Relaxed surfaces of AgMo3O10 (P2/c)

Miller indices refer to the conventional cell with roughly a = 11.2 Å, b = 4.1 Å, c = 9.2 Å, beta = 115.7°. A slab's termination, or an adsorbate's site, needn't be the most stable one. Unless it was free, the lattice is the bulk crystal's, which may come from another functional.

A (010) slab with H2O added as an adsorbate (8 Ag, 2 H, 24 Mo and 81 O atoms), relaxed in r2SCAN+U with the first 24 atoms held:
115
Lattice="9.4576 0 0 -0.3655 20.3721 0 0 0 24.5181" pbc="T T F"
O 4.757 2.38 6.019
O 4.515 7.807 6.018
O -0.156 12.567 6.021
O 9.064 17.992 6.018
Mo 4.772 2.625 7.676
Mo 4.502 7.561 7.675
Mo -0.137 12.813 7.677
Mo 9.048 17.747 7.674
O 3.604 3.922 7.947
O 5.673 6.266 7.947
O 0.757 16.448 7.948
O 5.867 0.753 8.027
O 3.156 1.201 8.026
O 6.343 3.426 7.982
O 2.931 6.759 7.98
O 6.118 8.986 8.025
O 3.407 9.432 8.027
O 0.956 10.94 8.027
O 7.701 11.389 8.028
O 1.435 13.612 7.98
O 8.156 14.113 7.95
O 7.477 16.945 7.98
O 1.207 19.171 8.026
O 7.953 19.619 8.026
Ag 7.151 5.101 8.866
Ag 2.238 15.278 8.87
Mo 2.368 0.003 9.016
Mo 7.109 0.02 9.015
Mo 2.196 10.21 9.014
Mo 6.897 10.199 9.016
Ag 2.431 5.118 9.193
Ag 6.979 15.31 9.199
O 8.287 6.81 9.461
O 3.249 17.023 9.508
O 3.745 13.983 9.707
O 8.584 3.809 9.786
O 1.068 0.909 9.921
O 5.584 11.094 9.932
O 7.924 1.237 9.979
O 4.69 2.382 10.041
O 1.288 8.958 9.994
O 8.074 9.407 10.026
O 2.97 11.438 9.98
O 5.876 19.124 9.993
O 3.256 19.614 9.976
O 4.458 7.785 10.056
O 9.146 12.556 10.063
O 9.075 18.026 10.073
O 1.702 3.454 10.344
O 6.285 13.667 10.438
O 5.707 16.491 10.445
Mo 4.52 17.78 10.447
Mo 0.174 2.593 10.485
Mo 0.044 7.561 10.472
Mo 4.757 12.793 10.496
O 1.265 6.304 10.559
O 6.097 6.24 11.624
Mo 4.935 2.523 11.743
Mo 4.883 7.499 11.71
Mo 0.085 12.742 11.734
O 1.554 13.694 11.705
O 1.16 16.566 11.78
Mo -0.145 17.743 11.765
O 6.474 3.35 11.932
O 1.236 19.294 12.023
O 8.987 7.783 12.108
O 4.079 17.954 12.112
O 9.35 2.432 12.182
O 3.347 9.368 12.157
O 4.395 12.627 12.177
O 5.933 0.816 12.258
O 7.791 11.29 12.277
O 7.955 16.754 12.265
O 7.997 19.444 12.288
O 3.374 1.203 12.359
O 3.903 3.786 12.379
O 6.001 8.903 12.388
O 0.978 11.146 12.415
O 3.607 6.73 12.621
O 8.49 13.848 12.589
Ag 7.166 5.015 13.037
Ag 2.244 15.224 13.009
Ag 6.901 15.16 13.137
Ag 2.42 5.035 13.203
Mo 2.052 20.349 13.201
Mo 6.781 20.289 13.239
Mo 2.245 10.124 13.256
Mo 6.977 10.156 13.313
O 0.895 6.209 13.946
O 5.428 16.422 13.938
O 1.188 0.786 14.145
O 1.372 8.886 14.13
O 0.32 17.926 14.086
O 1.548 3.449 14.203
O 7.635 6.65 14.234
O 6.004 13.676 14.226
O 5.867 19.105 14.16
O 7.966 1.05 14.292
O 8.163 9.338 14.313
O 5.83 11.024 14.298
O 3.17 11.157 14.34
O 3.203 13.925 14.323
O 2.692 16.798 14.312
H 1.18 17.488 14.331
O 3.144 19.435 14.25
O 8.226 3.803 14.356
Mo 9.22 7.448 14.473
Mo 4.293 17.651 14.472
Mo 0.036 2.583 14.564
Mo 4.522 12.776 14.615
H 9.132 17.732 14.77
O -0.076 7.54 16.138
O 4.492 17.76 16.131
O 0.1 2.345 16.221
O 4.573 12.634 16.283

A (010) slab (8 Ag, 24 Mo and 80 O atoms), relaxed in r2SCAN+U with the first 24 atoms held:
112
Lattice="9.4576 0 0 -0.3655 20.3721 0 0 0 24.5181" pbc="T T F"
O 4.757 2.38 6.019
O 4.515 7.807 6.018
O -0.156 12.567 6.021
O 9.064 17.992 6.018
Mo 4.772 2.625 7.676
Mo 4.502 7.561 7.675
Mo -0.137 12.813 7.677
Mo 9.048 17.747 7.674
O 3.604 3.922 7.947
O 5.673 6.266 7.947
O 0.757 16.448 7.948
O 5.867 0.753 8.027
O 3.156 1.201 8.026
O 6.343 3.426 7.982
O 2.931 6.759 7.98
O 6.118 8.986 8.025
O 3.407 9.432 8.027
O 0.956 10.94 8.027
O 7.701 11.389 8.028
O 1.435 13.612 7.98
O 8.156 14.113 7.95
O 7.477 16.945 7.98
O 1.207 19.171 8.026
O 7.953 19.619 8.026
Ag 7.177 5.097 8.849
Ag 2.266 15.283 8.848
Mo 2.357 0.008 9.016
Mo 7.112 0.028 9.013
Mo 2.201 10.216 9.013
Mo 6.903 10.195 9.016
Ag 2.448 5.121 9.209
Ag 6.996 15.308 9.21
O 8.318 6.801 9.447
O 3.403 16.987 9.451
O 8.672 3.793 9.687
O 3.766 13.98 9.679
O 1.047 0.901 9.935
O 5.594 11.086 9.938
O 7.892 1.257 9.974
O 1.3 8.969 10.005
O 8.083 9.403 10.022
O 2.981 11.444 9.972
O 5.845 19.153 10.004
O 3.172 19.589 10.023
O 4.636 2.387 10.063
O 4.459 7.819 10.051
O 9.182 12.576 10.063
O 9.005 18.006 10.051
O 1.755 3.469 10.422
O 6.303 13.656 10.426
Mo 0.224 2.606 10.487
Mo 0.059 7.564 10.47
Mo 4.771 12.794 10.485
Mo 4.605 17.749 10.472
O 1.288 6.314 10.571
O 5.832 16.499 10.571
O 6.161 6.357 11.61
O 1.244 16.548 11.618
Mo 5.032 2.59 11.733
O 6.508 3.529 11.705
Mo 4.899 7.566 11.706
Mo 0.125 12.78 11.733
O 1.601 13.721 11.7
Mo -0.018 17.756 11.708
O 8.988 7.783 12.101
O 4.079 17.969 12.104
O 9.318 2.446 12.168
O 3.382 9.374 12.172
O 4.399 12.633 12.163
O 7.927 19.56 12.167
O 3.302 1.148 12.289
O 7.848 11.336 12.293
O 5.937 0.995 12.418
O 6.025 8.98 12.372
O 1.029 11.184 12.416
O 1.111 19.167 12.378
O 3.984 3.722 12.557
O 3.666 6.731 12.62
O 8.536 13.911 12.561
O 8.205 16.92 12.62
Ag 7.207 5.085 12.988
Ag 2.296 15.274 12.99
Ag 2.477 5.063 13.219
Ag 7.024 15.248 13.22
Mo 2.474 0.013 13.316
Mo 2.287 10.163 13.264
Mo 7.02 10.198 13.316
Mo 6.834 20.348 13.262
O 0.959 6.279 13.918
O 5.509 16.464 13.927
O 1.398 8.945 14.144
O 5.949 19.129 14.145
O 1.497 3.528 14.17
O 6.039 13.709 14.158
O 1.339 0.882 14.309
O 8.131 1.007 14.34
O 8.151 3.783 14.314
O 7.683 6.655 14.263
O 8.193 9.35 14.311
O 5.882 11.065 14.308
O 3.218 11.193 14.345
O 3.237 13.968 14.313
O 2.774 16.841 14.267
O 3.284 19.537 14.309
Mo 9.257 7.479 14.478
Mo 4.349 17.666 14.481
Mo 0.021 2.642 14.597
Mo 4.565 12.827 14.596
O -0.018 7.558 16.141
O 4.53 17.75 16.144
O 0.087 2.515 16.264
O 4.637 12.706 16.263
